Relaxed structures: P-6m2 MoP(10-11) on F-43m LuNiSb(110)

4 cells of MoP(10-11) on 2 of LuNiSb(110), with [11-2-3] along [1-10]; the film is strained by +2.7% and −3.3% in the plane and +0.4% along its normal. The learned potential PET-MAD placed the film on the substrate, for up to three pairs of terminations. DFT then relaxed up to 6 Å on each side of the interface, with the rest of the substrate held and the rest of the film rigid, and the same atoms of each slab alone.

The interface (22 Lu, 24 Mo, 22 Ni, 24 P and 22 Sb atoms), relaxed in r2SCAN+rVV10:
114
Lattice="4.3831 0 0 0 12.3972 0 0 0 50.4" pbc="T T F"
Sb 4.383 3.116 7.63
Sb 4.383 9.315 7.63
Lu 0 0.015 7.717
Lu 0 6.213 7.717
Ni 2.192 4.602 7.866
Ni 2.192 10.8 7.866
Sb 2.191 0.011 9.906
Ni 0 1.529 9.921
Lu 2.191 3.095 9.896
Sb 2.191 6.21 9.906
Ni 0 7.728 9.921
Lu 2.191 9.293 9.896
Sb 0 3.094 12.105
Ni 2.191 4.648 12.1
Lu 0 6.194 12.107
Sb 0 9.293 12.105
Ni 2.191 10.847 12.1
Lu 0 12.393 12.107
Sb 2.192 0 14.29
Ni 0 1.55 14.29
Lu 2.192 3.099 14.29
Sb 2.192 6.199 14.29
Ni 0 7.748 14.29
Lu 2.192 9.298 14.29
Lu 0 0 16.482
Sb 0 3.099 16.482
Ni 2.192 4.649 16.482
Lu 0 6.199 16.482
Sb 0 9.298 16.482
Ni 2.192 10.848 16.482
Sb 2.192 0 18.673
Ni 0 1.55 18.673
Lu 2.192 3.099 18.673
Sb 2.192 6.199 18.673
Ni 0 7.748 18.673
Lu 2.192 9.298 18.673
Lu 0 0 20.865
Sb 0 3.099 20.865
Ni 2.192 4.649 20.865
Lu 0 6.199 20.865
Sb 0 9.298 20.865
Ni 2.192 10.848 20.865
Sb 2.192 0 23.056
Ni 0 1.55 23.056
Lu 2.192 3.099 23.056
Sb 2.192 6.199 23.056
Ni 0 7.748 23.056
Lu 2.192 9.298 23.056
Sb 4.382 3.118 25.192
Ni 2.19 4.676 25.231
Lu 0.008 12.373 25.21
Lu 0 6.215 25.289
Sb 0.008 9.285 25.273
Ni 2.199 10.82 25.257
Ni 0.006 1.56 27.307
Lu 2.183 3.078 27.345
Sb 2.21 0.002 27.386
Sb 2.192 6.191 27.522
Ni 0.007 7.753 27.489
Lu 2.214 9.306 27.503
Sb 4.37 3.175 29.441
Lu 0.03 0.214 29.535
Ni 2.198 4.533 29.607
Sb 0.041 9.415 29.65
Lu 0.004 6.253 29.88
Ni 2.222 10.724 30.029
Mo 3.28 2.199 31.865
P 1.094 1.186 32.036
Mo 2.116 5.338 32.019
Mo 1.073 8.321 32.009
Mo 0.008 11.371 31.985
P 4.304 4.415 32.186
P 3.255 7.412 32.176
P 2.182 10.521 32.23
Mo 1.129 3.054 33.925
Mo 4.377 6.179 34.031
Mo 3.306 9.21 34.003
Mo 2.208 12.38 33.957
P 3.326 2.149 34.293
P 2.184 5.242 34.403
P 1.109 8.34 34.395
P 0.011 11.446 34.37
Mo 0.001 0.829 36.078
Mo 3.303 3.906 36.083
Mo 2.196 7.02 36.116
Mo 1.104 10.127 36.097
P 1.115 2.998 36.417
P 3.296 9.208 36.45
P 2.192 12.312 36.429
P 0.002 6.101 36.463
Mo 2.184 1.676 38.186
Mo 1.088 4.775 38.186
Mo 4.375 7.874 38.186
Mo 3.28 10.974 38.186
P 4.372 0.77 38.551
P 3.276 3.869 38.551
P 2.18 6.968 38.551
P 1.085 10.068 38.551
Mo 4.372 2.543 40.28
Mo 3.276 5.643 40.28
Mo 2.181 8.742 40.28
Mo 1.085 11.841 40.28
P 2.19 1.643 40.653
P 1.094 4.742 40.653
P 4.382 7.841 40.653
P 3.286 10.94 40.653
Mo 3.321 0.33 42.279
Mo 2.226 3.429 42.279
Mo 1.13 6.528 42.279
Mo 0.034 9.627 42.279
P 0.026 2.483 42.799
P 3.313 5.582 42.799
P 2.217 8.681 42.799
P 1.121 11.781 42.799

The strained slab of P-6m2 MoP(10-11) alone (24 Mo and 24 P atoms), relaxed in r2SCAN+rVV10:
48
Lattice="4.3831 0 0 0 12.3972 0 0 0 24" pbc="T T F"
Mo 3.274 2.17 6.615
Mo 2.178 5.269 6.615
Mo 1.083 8.369 6.616
Mo 4.37 11.468 6.616
P 1.049 1.224 6.674
P 4.336 4.324 6.674
P 3.241 7.423 6.674
P 2.145 10.522 6.674
Mo 1.129 3.063 8.59
Mo 0.034 6.162 8.59
Mo 3.321 9.261 8.59
Mo 2.225 12.361 8.59
P 3.312 2.139 8.939
P 2.217 5.238 8.939
P 1.121 8.337 8.939
P 0.025 11.437 8.939
Mo 0.038 0.835 10.681
Mo 3.326 3.934 10.681
Mo 2.23 7.034 10.681
Mo 1.134 10.133 10.681
P 1.135 3.015 11.022
P 0.039 6.114 11.022
P 3.326 9.214 11.022
P 2.231 12.313 11.022
Mo 2.225 1.695 12.771
Mo 1.129 4.795 12.771
Mo 0.033 7.894 12.771
Mo 3.321 10.993 12.771
P 0.03 0.789 13.135
P 3.317 3.889 13.135
P 2.221 6.988 13.135
P 1.125 10.087 13.135
Mo 0.03 2.563 14.864
Mo 3.317 5.662 14.864
Mo 2.222 8.761 14.864
Mo 1.126 11.861 14.864
P 2.231 1.662 15.238
P 1.135 4.761 15.238
P 0.039 7.861 15.238
P 3.327 10.96 15.238
Mo 3.362 0.349 16.864
Mo 2.267 3.448 16.864
Mo 1.171 6.548 16.864
Mo 0.075 9.647 16.864
P 0.067 2.502 17.384
P 3.354 5.602 17.384
P 2.258 8.701 17.384
P 1.162 11.8 17.384
